Relaxed structures from a DFT study of an adlayer of N(CH3)2 on Mo(321)

They can include metastable forms and reference structures, such as a clean host or a free molecule. Learned potentials proposed many of the starting structures, and made any amorphous part.

A slab (C12H36Mo66N6), relaxed in rev-vdW-DF2 with the first 30 atoms held:
120
Lattice="9.9571 0 0 -1.9914 11.1768 0 0 0 25" pbc="T T F"
Mo 0 0 6
Mo 7.966 1.863 6
Mo 5.974 3.726 6
Mo 3.983 5.588 6
Mo 1.991 7.451 6
Mo 0 9.314 6
Mo 2.987 0.532 6.841
Mo 0.996 2.395 6.841
Mo 8.961 4.258 6.841
Mo 6.97 6.121 6.841
Mo 4.978 7.983 6.841
Mo 2.987 9.846 6.841
Mo 5.974 1.065 7.683
Mo 3.983 2.927 7.683
Mo 1.991 4.79 7.683
Mo 0 6.653 7.683
Mo 7.966 8.516 7.683
Mo 5.974 10.379 7.683
Mo 8.961 1.597 8.525
Mo 6.97 3.46 8.525
Mo 4.978 5.322 8.525
Mo 2.987 7.185 8.525
Mo 0.996 9.048 8.525
Mo -0.996 10.911 8.525
Mo 3.983 0.266 9.366
Mo 1.991 2.129 9.366
Mo 0 3.992 9.366
Mo 7.966 5.854 9.366
Mo 5.974 7.717 9.366
Mo 3.983 9.58 9.366
Mo 6.993 0.796 10.21
Mo 4.997 2.681 10.187
Mo 3.002 4.55 10.208
Mo -0.979 8.24 10.241
Mo 6.994 10.104 10.235
Mo 0.994 6.409 10.252
Mo 0.03 1.293 11.047
Mo 8.006 3.174 11.048
Mo 6.013 5.047 11.045
Mo 4.013 6.914 11.049
Mo 2.012 8.777 11.079
Mo 0.037 10.59 11.068
Mo 2.983 1.869 11.769
Mo 4.976 0.037 11.855
Mo 1 3.742 11.887
Mo -0.99 5.628 11.928
Mo 6.987 7.468 11.901
Mo 4.983 9.354 11.909
Mo 5.975 2.35 12.719
Mo 3.974 4.217 12.724
Mo 7.948 0.493 12.787
Mo 1.981 6.071 12.776
Mo 7.912 9.744 12.809
Mo 0.01 7.934 12.97
Mo 1.004 1.084 13.397
Mo 8.955 2.977 13.449
Mo 6.981 4.825 13.442
Mo 4.987 6.695 13.419
Mo 3.065 8.6 13.411
Mo 1.028 10.473 13.518
Mo 3.997 1.625 14.244
Mo 2.005 3.342 14.221
Mo 4.013 11.028 14.45
Mo -0.054 5.122 14.509
Mo 7.81 6.98 14.538
Mo 5.926 9.019 14.45
N 0.611 8.954 14.98
H 2.721 8.541 15.39
H 4.967 6.005 15.463
H -1.18 9.96 15.483
H 1.589 7.153 15.617
H 9.032 0.393 15.747
C 1.671 8.247 15.696
H 6.652 2.491 15.893
C -0.461 9.259 15.928
N 5.005 1.198 16.042
H 6.998 4.582 15.957
N 5.32 10.387 16.025
N 1.295 4.113 16.053
H 2.85 5.536 16.077
N 6.324 7.588 16.101
N 8.74 5.785 16.198
H -0.999 8.334 16.207
C 5.188 6.679 16.33
H -0.076 2.545 16.44
C 8.398 0.037 16.573
C 5.836 2.27 16.592
H 4.265 7.217 16.603
H 3.364 0.013 16.69
C 7.779 4.792 16.705
H 3.335 10.038 16.68
H 5.251 3.199 16.751
C 2.38 4.814 16.755
H 1.692 8.54 16.767
C 0.749 3.073 16.938
H -0.066 9.697 16.869
H 8.268 3.837 16.957
C 4.022 0.808 17.065
H 7.998 0.916 17.106
H 3.16 4.096 17.081
H 5.399 5.963 17.149
H 0.425 6.822 17.078
C 4.362 9.991 17.066
H 1.522 2.324 17.192
H 3.39 1.672 17.34
H 7.03 10.649 17.29
C -0.452 6.246 17.369
C 6.774 7.995 17.443
H 7.617 8.688 17.406
H 4.494 8.965 17.424
H 6.255 1.976 17.577
H 7.281 5.155 17.624
H 2.026 5.341 17.663
H 0.384 3.495 17.895
H 4.423 10.67 17.932
H 4.512 0.465 17.998
H -0.108 5.38 17.956
H 7.072 7.109 18.025
H 5.984 8.476 18.036
H -1.052 6.868 18.052

A slab (C14H42Mo66N7), relaxed in rev-vdW-DF2 with the first 30 atoms held:
129
Lattice="9.9571 0 0 -1.9914 11.1768 0 0 0 25" pbc="T T F"
Mo 0 0 6
Mo 7.966 1.863 6
Mo 5.974 3.726 6
Mo 3.983 5.588 6
Mo 1.991 7.451 6
Mo 0 9.314 6
Mo 2.987 0.532 6.841
Mo 0.996 2.395 6.841
Mo 8.961 4.258 6.841
Mo 6.97 6.121 6.841
Mo 4.978 7.983 6.841
Mo 2.987 9.846 6.841
Mo 5.974 1.065 7.683
Mo 3.983 2.927 7.683
Mo 1.991 4.79 7.683
Mo 0 6.653 7.683
Mo 7.966 8.516 7.683
Mo 5.974 10.379 7.683
Mo 8.961 1.597 8.525
Mo 6.97 3.46 8.525
Mo 4.978 5.322 8.525
Mo 2.987 7.185 8.525
Mo 0.996 9.048 8.525
Mo -0.996 10.911 8.525
Mo 3.983 0.266 9.366
Mo 1.991 2.129 9.366
Mo 0 3.992 9.366
Mo 7.966 5.854 9.366
Mo 5.974 7.717 9.366
Mo 3.983 9.58 9.366
Mo 6.989 0.801 10.205
Mo 4.998 2.678 10.193
Mo 3.007 4.537 10.21
Mo 1.006 6.399 10.247
Mo -0.98 8.248 10.224
Mo 6.992 10.112 10.229
Mo 8.002 3.174 11.026
Mo 6.016 5.04 11.038
Mo 4.024 6.914 11.044
Mo 0.028 1.291 11.051
Mo 2.013 8.778 11.068
Mo 0.026 10.603 11.08
Mo 2.97 1.869 11.81
Mo 4.969 0.034 11.856
Mo 1.013 3.708 11.912
Mo -0.973 5.614 11.904
Mo 6.995 7.482 11.884
Mo 4.981 9.356 11.9
Mo 5.966 2.358 12.711
Mo 3.991 4.228 12.731
Mo 7.92 0.475 12.773
Mo 2.015 6.04 12.752
Mo 7.924 9.752 12.82
Mo -0.014 7.908 12.928
Mo 8.947 3.006 13.416
Mo 7.013 4.859 13.433
Mo 5.026 6.706 13.408
Mo 3.066 8.591 13.402
Mo 1.008 1.039 13.489
Mo 1.055 10.442 13.523
Mo 4.027 1.636 14.264
Mo 1.944 3.297 14.338
Mo 4.03 11.046 14.448
Mo 0.056 5.243 14.494
Mo 7.899 7.003 14.516
Mo 5.897 8.988 14.471
N 0.791 8.736 14.857
H 8.551 1.777 15.14
H 2.877 8.096 15.316
H 6.667 2.837 15.434
H 3.273 5.712 15.358
H 0.239 10.752 15.374
H 1.561 6.887 15.468
N 0.707 1.748 15.581
H 9.287 3.392 15.609
H 5.437 5.884 15.587
C 1.778 7.955 15.58
H -1.009 9.522 15.663
C 0.086 9.666 15.708
C 9.336 2.284 15.787
N 5.236 1.397 16.016
H 6.846 11.133 16.049
N 1.652 4.559 16.069
N 6.53 7.652 16.088
N 5.022 10.119 16.114
H 7.418 4.528 16.167
N -1.038 6.013 16.219
C 6.03 2.597 16.299
C 2.91 5.269 16.294
C 5.469 6.674 16.374
H 4.484 7.147 16.437
H 5.379 3.472 16.493
H 1.791 8.217 16.649
H 3.687 4.571 16.665
H 0.464 9.664 16.747
C 6.012 10.989 16.746
C 1.149 1.049 16.792
H 2.235 0.96 16.794
H 8.954 2.163 16.811
H 3.028 9.804 16.771
H 0.709 0.044 16.892
C 8.055 5.036 16.898
H 7.561 0.787 16.987
H 2.794 6.051 17.079
H -0.363 7.84 17.105
C 4.056 9.652 17.119
H 3.931 0.203 17.216
H 6.657 2.461 17.207
C 4.557 1.099 17.282
H 5.631 6.143 17.331
H 0.728 6.466 17.337
C -0.322 6.762 17.274
H 7.74 8.962 17.251
H 0.373 3.527 17.447
C 1.334 4.037 17.403
C 6.968 8.195 17.378
H 4.162 8.587 17.363
H 8.635 4.279 17.451
H 3.923 1.953 17.59
H 7.409 5.523 17.643
H 0.864 1.595 17.706
H 2.121 3.333 17.731
H 6.401 10.573 17.688
H 6.13 8.63 17.94
H 7.377 7.401 18.019
H 5.291 0.945 18.098
H 4.173 10.214 18.059
H 1.316 4.847 18.155
H -0.766 6.571 18.264

A slab (C14H42Mo66N7), relaxed in rev-vdW-DF2 with the first 30 atoms held:
129
Lattice="9.9571 0 0 -1.9914 11.1768 0 0 0 25" pbc="T T F"
Mo 0 0 6
Mo 7.966 1.863 6
Mo 5.974 3.726 6
Mo 3.983 5.588 6
Mo 1.991 7.451 6
Mo 0 9.314 6
Mo 2.987 0.532 6.841
Mo 0.996 2.395 6.841
Mo 8.961 4.258 6.841
Mo 6.97 6.121 6.841
Mo 4.978 7.983 6.841
Mo 2.987 9.846 6.841
Mo 5.974 1.065 7.683
Mo 3.983 2.927 7.683
Mo 1.991 4.79 7.683
Mo 0 6.653 7.683
Mo 7.966 8.516 7.683
Mo 5.974 10.379 7.683
Mo 8.961 1.597 8.525
Mo 6.97 3.46 8.525
Mo 4.978 5.322 8.525
Mo 2.987 7.185 8.525
Mo 0.996 9.048 8.525
Mo -0.996 10.911 8.525
Mo 3.983 0.266 9.366
Mo 1.991 2.129 9.366
Mo 0 3.992 9.366
Mo 7.966 5.854 9.366
Mo 5.974 7.717 9.366
Mo 3.983 9.58 9.366
Mo 6.988 0.797 10.208
Mo 4.997 2.679 10.19
Mo 3.005 4.54 10.21
Mo -0.976 8.243 10.231
Mo 6.992 10.107 10.234
Mo 1.004 6.4 10.252
Mo 0.029 1.292 11.046
Mo 8.006 3.172 11.034
Mo 6.018 5.037 11.043
Mo 4.022 6.912 11.042
Mo 2.01 8.78 11.068
Mo 0.027 10.607 11.064
Mo 4.97 0.043 11.848
Mo 2.971 1.876 11.803
Mo 1.009 3.716 11.914
Mo -0.973 5.619 11.918
Mo 6.996 7.471 11.891
Mo 4.981 9.349 11.898
Mo 5.964 2.349 12.715
Mo 3.986 4.224 12.726
Mo 7.922 0.476 12.78
Mo 2.009 6.06 12.759
Mo 7.917 9.762 12.803
Mo 0.01 7.941 12.925
Mo 8.954 2.995 13.423
Mo 7.014 4.841 13.44
Mo 5.022 6.697 13.413
Mo 3.059 8.595 13.384
Mo 1.016 1.029 13.491
Mo 1.044 10.485 13.514
Mo 4.018 1.625 14.283
Mo 1.955 3.313 14.322
Mo 4.005 11.027 14.444
Mo 0.018 5.218 14.519
Mo 7.894 6.996 14.519
Mo 5.884 8.982 14.457
N 0.581 8.946 14.918
H 8.64 1.91 15.243
H 3.103 5.89 15.267
H 2.651 8.336 15.33
H -1.238 9.889 15.422
N 0.81 1.756 15.543
H 6.648 2.759 15.46
H 5.352 5.89 15.473
H 1.371 7.107 15.585
C 1.579 8.183 15.643
C -0.515 9.177 15.844
C 9.472 2.304 15.909
H -0.508 3.408 15.892
N 5.194 1.342 16.044
H 7.218 4.577 16.034
H 6.843 11.142 15.981
N 1.641 4.586 16.054
N 6.466 7.623 16.081
H -1.04 8.228 16.066
N 5.029 10.114 16.09
C 2.837 5.404 16.214
H 2.253 0.442 16.259
C 5.996 2.538 16.317
N 8.863 5.889 16.272
C 5.37 6.67 16.278
H 4.398 7.168 16.322
H 5.35 3.421 16.495
H 3.69 4.772 16.532
C 1.371 0.969 16.638
H 1.615 8.492 16.707
C 6.03 10.982 16.703
C 7.871 4.961 16.828
H -0.144 9.547 16.822
H 3.037 9.917 16.788
H 9.151 2.013 16.923
H 0.654 0.218 17.007
H 7.584 0.777 16.966
H 2.696 6.167 17.014
C 4.055 9.661 17.094
H 6.612 2.408 17.233
H 5.476 6.093 17.216
H 3.873 0.176 17.266
C 4.52 1.057 17.317
H 8.35 4.104 17.336
H 0.666 6.628 17.251
H 4.072 8.576 17.259
C 1.457 4.045 17.412
C 6.819 8.113 17.422
H 7.599 8.879 17.391
H 1.665 1.581 17.504
C -0.388 6.444 17.454
H 3.898 1.921 17.621
H 0.521 3.505 17.558
H 7.244 5.446 17.591
H 6.448 10.554 17.629
H 2.299 3.372 17.658
H -0.822 7.379 17.826
H 5.948 8.536 17.941
H 5.26 0.9 18.126
H 7.171 7.286 18.058
H 4.24 10.146 18.066
H 1.496 4.856 18.16
H -0.44 5.722 18.284

A slab (C14H42Mo66N7), relaxed in rev-vdW-DF2 with the first 30 atoms held:
129
Lattice="9.9571 0 0 -1.9914 11.1768 0 0 0 25" pbc="T T F"
Mo 0 0 6
Mo 7.966 1.863 6
Mo 5.974 3.726 6
Mo 3.983 5.588 6
Mo 1.991 7.451 6
Mo 0 9.314 6
Mo 2.987 0.532 6.841
Mo 0.996 2.395 6.841
Mo 8.961 4.258 6.841
Mo 6.97 6.121 6.841
Mo 4.978 7.983 6.841
Mo 2.987 9.846 6.841
Mo 5.974 1.065 7.683
Mo 3.983 2.927 7.683
Mo 1.991 4.79 7.683
Mo 0 6.653 7.683
Mo 7.966 8.516 7.683
Mo 5.974 10.379 7.683
Mo 8.961 1.597 8.525
Mo 6.97 3.46 8.525
Mo 4.978 5.322 8.525
Mo 2.987 7.185 8.525
Mo 0.996 9.048 8.525
Mo -0.996 10.911 8.525
Mo 3.983 0.266 9.366
Mo 1.991 2.129 9.366
Mo 0 3.992 9.366
Mo 7.966 5.854 9.366
Mo 5.974 7.717 9.366
Mo 3.983 9.58 9.366
Mo 6.99 0.8 10.201
Mo 4.992 2.675 10.201
Mo 3.013 4.537 10.206
Mo 1.007 6.399 10.237
Mo -0.979 8.249 10.219
Mo 6.995 10.115 10.232
Mo 0.033 1.276 11.043
Mo 8 3.165 11.026
Mo 6.012 5.038 11.044
Mo 4.022 6.92 11.053
Mo 2.021 8.771 11.063
Mo 0.027 10.609 11.084
Mo 2.959 1.889 11.843
Mo 4.975 0.022 11.857
Mo 1.018 3.684 11.863
Mo -0.976 5.609 11.905
Mo 6.998 7.489 11.893
Mo 4.989 9.366 11.89
Mo 5.962 2.348 12.709
Mo 2.017 5.998 12.723
Mo 7.929 0.461 12.78
Mo 3.977 4.235 12.772
Mo 7.95 9.755 12.847
Mo -0.005 7.905 12.917
Mo 8.958 2.965 13.379
Mo 6.961 4.852 13.42
Mo 5.029 6.723 13.403
Mo 3.059 8.596 13.448
Mo 1.017 1.079 13.534
Mo 1.078 10.454 13.493
Mo 4.025 1.628 14.264
Mo -0.047 5.193 14.302
Mo 1.956 3.354 14.527
Mo 7.911 7.018 14.509
Mo 5.945 8.987 14.482
Mo 4.032 11.021 14.456
N 1.043 8.559 14.803
H 3.114 7.747 15.201
H 8.599 2.063 15.284
H 1.744 6.61 15.306
H 6.69 2.772 15.414
C 1.991 7.677 15.473
H 0.616 10.598 15.455
N 0.756 1.758 15.61
H 3.753 5.319 15.669
H -0.674 9.386 15.704
C 0.419 9.502 15.717
H 8.806 0.072 15.926
H -0.42 3.488 15.942
N 5.254 1.338 15.997
C 9.45 2.39 15.954
H 5.767 5.876 15.979
N -0.987 5.891 16.149
N 6.72 7.777 16.143
N 5.064 10.123 16.116
H 7.437 4.435 16.206
C 6.029 2.556 16.266
H 4.665 7.216 16.31
H 5.367 3.427 16.407
N 2.263 4.082 16.447
C 5.664 6.822 16.535
C 3.329 5.038 16.642
H 2.035 7.882 16.554
H 2.306 0.836 16.682
C 1.221 0.915 16.715
H 0.827 9.435 16.743
C 6.047 11.045 16.684
H -1.208 11.083 16.673
H 3.193 9.429 16.84
C 8.083 4.988 16.895
H 7.555 0.81 16.972
H 9.093 2.12 16.962
H 0.001 7.593 16.992
H 8.067 9.089 17.139
H 4.035 0.081 17.219
H 6.629 2.453 17.196
H 2.977 5.945 17.183
H 0.872 6.048 17.178
C -0.117 6.522 17.164
C 4.212 9.609 17.198
C 4.585 1.027 17.264
H 4.136 4.615 17.277
C 7.314 8.327 17.364
H 3.888 1.839 17.54
H 8.657 4.266 17.503
H 7.449 5.543 17.604
H 5.691 6.596 17.618
H 4.586 8.673 17.634
H 6.532 10.646 17.587
H 0.951 1.331 17.698
H 0.764 3.301 17.744
C 1.766 3.735 17.769
H 7.792 7.535 17.957
H 6.554 8.781 18.019
H 4.155 10.339 18.018
H 5.321 0.956 18.089
H -0.54 6.403 18.176
H 2.439 3.028 18.297
H 1.716 4.636 18.411

A slab (C14H42Mo66N7), relaxed in rev-vdW-DF2 with the first 30 atoms held:
129
Lattice="9.9571 0 0 -1.9914 11.1768 0 0 0 25" pbc="T T F"
Mo 0 0 6
Mo 7.966 1.863 6
Mo 5.974 3.726 6
Mo 3.983 5.588 6
Mo 1.991 7.451 6
Mo 0 9.314 6
Mo 2.987 0.532 6.841
Mo 0.996 2.395 6.841
Mo 8.961 4.258 6.841
Mo 6.97 6.121 6.841
Mo 4.978 7.983 6.841
Mo 2.987 9.846 6.841
Mo 5.974 1.065 7.683
Mo 3.983 2.927 7.683
Mo 1.991 4.79 7.683
Mo 0 6.653 7.683
Mo 7.966 8.516 7.683
Mo 5.974 10.379 7.683
Mo 8.961 1.597 8.525
Mo 6.97 3.46 8.525
Mo 4.978 5.322 8.525
Mo 2.987 7.185 8.525
Mo 0.996 9.048 8.525
Mo -0.996 10.911 8.525
Mo 3.983 0.266 9.366
Mo 1.991 2.129 9.366
Mo 0 3.992 9.366
Mo 7.966 5.854 9.366
Mo 5.974 7.717 9.366
Mo 3.983 9.58 9.366
Mo 7.008 0.796 10.198
Mo 4.998 2.668 10.206
Mo 3.005 4.524 10.221
Mo 0.99 6.407 10.24
Mo -0.987 8.247 10.22
Mo 6.984 10.139 10.239
Mo 6.018 5.034 11.034
Mo 4.003 6.898 11.027
Mo 0.045 1.323 11.071
Mo 8.021 3.156 11.06
Mo 2.004 8.762 11.053
Mo 0.044 10.603 11.067
Mo 3.037 11.165 11.844
Mo 3.009 1.868 11.882
Mo 0.999 3.765 11.899
Mo -1.002 5.631 11.899
Mo 6.976 7.473 11.863
Mo 4.982 9.353 11.859
Mo 5.963 2.32 12.694
Mo 3.96 4.23 12.771
Mo 1.964 6.024 12.77
Mo 7.934 9.758 12.763
Mo 7.969 0.523 12.932
Mo -0.035 7.925 12.913
Mo 1.086 1.099 13.409
Mo 6.972 4.849 13.408
Mo 4.968 6.67 13.374
Mo 3.044 8.567 13.398
Mo 9.037 3.037 13.525
Mo 1.025 10.409 13.502
Mo 4.048 1.517 14.225
Mo 5.917 9.007 14.282
Mo 2.099 3.426 14.452
Mo -0.065 5.2 14.52
Mo 7.767 7.052 14.494
Mo 3.998 10.823 14.555
N 8.535 1.489 14.932
N 0.633 8.813 14.917
H 1.676 6.968 15.181
H 7.152 3.026 15.274
H 0.58 0.815 15.404
H 2.749 8.469 15.363
C 1.7 8.024 15.51
H 5.063 4.058 15.61
H 4.814 6.275 15.56
H -1.308 9.259 15.628
C 9.468 0.716 15.739
H 7.234 10.815 15.74
H 6.575 1.482 15.831
C 7.493 2.097 15.756
C -0.256 9.453 15.904
H -0.124 10.55 15.9
N 3.568 2.622 15.982
H 6.857 4.824 16.049
N 6.253 7.812 16.036
N 1.213 4.434 16.132
N 8.643 5.973 16.185
H 2.95 5.622 16.275
C 4.692 3.448 16.444
C 5.075 7 16.366
H -0.424 3.182 16.517
H 4.202 7.643 16.57
H 1.683 8.035 16.607
H 1.883 10.077 16.709
N 3.891 10.712 16.653
H 9.513 1.08 16.783
H 7.85 2.323 16.773
H 5.502 2.806 16.828
C 7.576 5.173 16.801
H 2.342 1.132 16.893
C 2.175 5.204 16.925
H -0.063 9.109 16.932
C 0.435 3.592 17.047
H 0.238 7.145 17.009
C 3.165 1.817 17.137
H 7.38 9.247 17.168
H 4.411 4.11 17.282
H 7.971 4.3 17.344
H 5.235 6.378 17.269
C -0.684 6.665 17.312
C 6.54 8.55 17.274
H 7.782 0.208 17.378
H 1.027 2.758 17.447
C 2.758 10.129 17.356
H 4.024 1.225 17.48
H 7.028 5.781 17.537
H 1.705 6.022 17.493
H 5.649 9.113 17.576
C 6.754 0.051 17.707
H 2.649 4.549 17.672
H 8.611 7.425 17.749
H 2.998 9.12 17.756
H 0.073 4.168 17.915
H 2.862 2.45 17.994
H 6.364 1.009 18.114
H -0.446 5.957 18.125
H 6.769 7.857 18.108
H 2.478 10.735 18.24
H 4.797 10.528 18.564

A slab (C16H48Mo66N8), relaxed in rev-vdW-DF2 with the first 30 atoms held:
138
Lattice="9.9571 0 0 -1.9914 11.1768 0 0 0 25" pbc="T T F"
Mo 0 0 6
Mo 7.966 1.863 6
Mo 5.974 3.726 6
Mo 3.983 5.588 6
Mo 1.991 7.451 6
Mo 0 9.314 6
Mo 2.987 0.532 6.841
Mo 0.996 2.395 6.841
Mo 8.961 4.258 6.841
Mo 6.97 6.121 6.841
Mo 4.978 7.983 6.841
Mo 2.987 9.846 6.841
Mo 5.974 1.065 7.683
Mo 3.983 2.927 7.683
Mo 1.991 4.79 7.683
Mo 0 6.653 7.683
Mo 7.966 8.516 7.683
Mo 5.974 10.379 7.683
Mo 8.961 1.597 8.525
Mo 6.97 3.46 8.525
Mo 4.978 5.322 8.525
Mo 2.987 7.185 8.525
Mo 0.996 9.048 8.525
Mo -0.996 10.911 8.525
Mo 3.983 0.266 9.366
Mo 1.991 2.129 9.366
Mo 0 3.992 9.366
Mo 7.966 5.854 9.366
Mo 5.974 7.717 9.366
Mo 3.983 9.58 9.366
Mo 6.992 0.793 10.198
Mo 4.994 2.684 10.214
Mo 3.006 4.521 10.197
Mo 0.998 6.406 10.239
Mo -0.982 8.237 10.216
Mo 6.981 10.121 10.228
Mo 0.024 1.323 11.041
Mo 2.014 8.765 11.037
Mo 0.028 10.585 11.032
Mo 8.014 3.156 11.052
Mo 6.01 5.066 11.067
Mo 4.042 6.877 11.056
Mo 4.983 0.029 11.841
Mo 3.009 1.857 11.823
Mo 1.003 3.745 11.903
Mo -0.998 5.61 11.934
Mo 4.993 9.326 11.865
Mo 7.001 7.48 11.951
Mo 5.926 2.324 12.708
Mo 1.967 6.05 12.685
Mo 7.972 0.472 12.824
Mo 3.965 4.186 12.815
Mo 7.948 9.74 12.762
Mo -0.015 7.896 12.921
Mo 3.035 8.575 13.332
Mo 1.069 1.103 13.362
Mo 7.039 4.814 13.407
Mo 1.037 10.481 13.428
Mo 8.958 2.965 13.524
Mo 5.007 6.717 13.545
Mo 1.986 3.346 14.288
Mo 3.982 10.877 14.299
Mo 3.963 1.484 14.525
Mo 5.95 8.946 14.548
Mo -0.081 5.094 14.563
Mo 8.028 7.169 14.638
N 4.492 5.044 14.794
N 8.459 1.353 14.879
H 1.964 7.483 14.99
N -0.011 8.093 15.141
H 4.047 7.143 15.184
H 0.527 0.735 15.304
H 6.815 2.52 15.319
H 2.708 5.933 15.344
H -0.754 10.04 15.31
H 6.423 4.36 15.363
H 1.089 9.928 15.372
H 7.233 10.629 15.424
C 3.775 6.044 15.511
C 9.413 0.532 15.582
H 5.08 3.198 15.553
C 5.35 4.262 15.633
C 0.089 9.434 15.645
C 1.118 7.395 15.695
H 2.889 8.752 15.71
C 7.362 1.695 15.766
H 6.62 0.882 15.947
H 0.954 6.318 15.865
H -0.375 2.719 16.219
H 7.806 3.88 16.24
N 1.249 4.042 16.193
N 4.595 9.841 16.179
N 7.074 8.236 16.316
N 8.733 5.765 16.387
H 6.013 6.43 16.43
N 3.923 1.416 16.619
H 4.034 6.084 16.575
C 3.389 9.145 16.591
H 2.089 0.363 16.685
H 9.415 0.745 16.667
H 5.284 4.565 16.689
H 1.427 7.788 16.68
H 0.166 9.454 16.745
H 7.726 1.957 16.778
C 0.504 2.943 16.816
H 1.127 2.051 16.906
C 7.999 4.643 16.985
H 8.044 10.034 17.02
H 3.192 4.16 17.084
C 6.252 7.28 17.067
H 2.683 9.835 17.087
C 2.169 4.527 17.245
C 2.895 0.687 17.346
H 5.704 2.407 17.298
H 2.197 5.619 17.332
H 3.576 8.311 17.303
H 5.318 7.739 17.425
C 7.71 9.061 17.368
C 5.046 10.445 17.442
H 6.005 10.951 17.369
H 7.06 4.957 17.468
H -0.184 7.333 17.452
C -0.622 6.352 17.601
C 4.762 1.997 17.664
H 0.18 3.202 17.84
H 8.59 4.175 17.784
H -1.381 8.553 17.8
H 4.299 11.165 17.809
H 1.319 10.971 17.862
H 0.151 5.684 18.018
H 6.783 6.913 17.959
H 2.456 1.314 18.15
H 4.224 2.804 18.204
H 1.852 4.148 18.232
H 7.015 9.224 18.2
H 5.127 9.667 18.223
H 5.005 1.24 18.435
H 8.572 6.458 18.393

A slab (C16H48Mo66N8), relaxed in rev-vdW-DF2 with the first 30 atoms held:
138
Lattice="9.9571 0 0 -1.9914 11.1768 0 0 0 25" pbc="T T F"
Mo 0 0 6
Mo 7.966 1.863 6
Mo 5.974 3.726 6
Mo 3.983 5.588 6
Mo 1.991 7.451 6
Mo 0 9.314 6
Mo 2.987 0.532 6.841
Mo 0.996 2.395 6.841
Mo 8.961 4.258 6.841
Mo 6.97 6.121 6.841
Mo 4.978 7.983 6.841
Mo 2.987 9.846 6.841
Mo 5.974 1.065 7.683
Mo 3.983 2.927 7.683
Mo 1.991 4.79 7.683
Mo 0 6.653 7.683
Mo 7.966 8.516 7.683
Mo 5.974 10.379 7.683
Mo 8.961 1.597 8.525
Mo 6.97 3.46 8.525
Mo 4.978 5.322 8.525
Mo 2.987 7.185 8.525
Mo 0.996 9.048 8.525
Mo -0.996 10.911 8.525
Mo 3.983 0.266 9.366
Mo 1.991 2.129 9.366
Mo 0 3.992 9.366
Mo 7.966 5.854 9.366
Mo 5.974 7.717 9.366
Mo 3.983 9.58 9.366
Mo 6.98 0.806 10.248
Mo 4.998 2.656 10.228
Mo 3.006 4.523 10.221
Mo 1 6.401 10.221
Mo -0.975 8.257 10.189
Mo 6.995 10.114 10.224
Mo 0.037 1.317 11.03
Mo 4.027 6.886 11.046
Mo 2.016 8.761 11.021
Mo 7.983 3.189 11.053
Mo 5.999 5.027 11.062
Mo 0.044 10.608 11.053
Mo 4.99 0.031 11.922
Mo 3.014 1.879 11.881
Mo 0.998 3.74 11.853
Mo 8.937 5.647 11.866
Mo 6.994 7.451 11.877
Mo 4.996 9.313 11.899
Mo 1.957 6.059 12.735
Mo 7.959 9.796 12.697
Mo 7.965 0.472 12.761
Mo 3.929 4.187 12.772
Mo 5.983 2.361 12.902
Mo 0.001 7.961 12.87
Mo 1.039 1.134 13.388
Mo 9.03 2.966 13.367
Mo 3.027 8.583 13.361
Mo 1.04 10.431 13.448
Mo 6.964 4.887 13.527
Mo 4.98 6.622 13.527
Mo 0.035 5.28 14.3
Mo 5.936 8.925 14.314
Mo 1.959 3.409 14.418
Mo 3.875 1.421 14.53
Mo 3.972 10.811 14.509
Mo 7.961 7.111 14.556
N 6.466 3.378 14.921
H -1.219 10.187 14.987
H 2.605 7.957 15.14
N -0.271 8.319 15.084
H 8.508 2.725 15.316
H 9.044 0.458 15.362
H 4.587 4.221 15.365
H 1.095 0.684 15.526
H 7.204 1.515 15.519
H 1.272 7.031 15.466
N 4.682 7.518 15.509
C 7.439 2.58 15.633
H 2.958 5.787 15.718
C -1.042 9.371 15.713
C 5.33 3.541 15.803
C 3.471 8.212 15.825
H 1.356 10.097 15.948
H 4.865 2.558 16.008
N 1.215 4.669 16.001
C 0.58 7.645 16.047
H 7.906 9.02 16.027
H 3.571 9.306 15.962
N 5.646 10.241 16.079
N 2.511 2.127 16.151
C 8.701 0.031 16.314
N 4.854 0.34 16.276
H 5.615 5.838 16.266
C 1.287 1.365 16.371
H 0.404 2 16.527
C 2.36 5.379 16.546
H 7.312 4.705 16.592
C 5.118 6.721 16.65
H -0.536 9.769 16.608
H 7.474 2.832 16.712
H -0.667 4.012 16.651
H 0.007 6.984 16.698
H 1.134 8.347 16.68
H 5.625 3.906 16.804
N 7.943 6.67 16.807
H 3.045 7.867 16.781
C 1.853 10.593 16.792
H 7.548 10.733 16.844
H 8.389 0.843 17
C 0.277 4.368 17.069
H 3.003 4.734 17.151
H 2.033 6.194 17.218
H 1.365 0.705 17.259
H 6.625 0.979 17.286
H 4.269 6.413 17.277
H 5.824 7.259 17.281
C 7.484 5.426 17.386
C 5.455 9.685 17.441
H 1.088 11.095 17.399
C 5.561 0.869 17.469
C 2.938 2.51 17.506
H 3.825 3.144 17.522
H 2.305 9.826 17.451
H 0.084 5.286 17.645
H 4.541 9.107 17.581
H 6.31 9.044 17.7
H 5.194 1.837 17.823
H 0.618 3.613 17.794
H -1.377 8.489 17.803
H 6.557 5.542 17.991
C 8.269 7.462 17.996
H 3.155 1.611 18.105
H 2.154 3.041 18.059
H 8.204 5.002 18.11
H 5.448 10.493 18.191
H 5.442 0.167 18.309
H -0.878 6.99 18.601
H 7.394 7.505 18.683
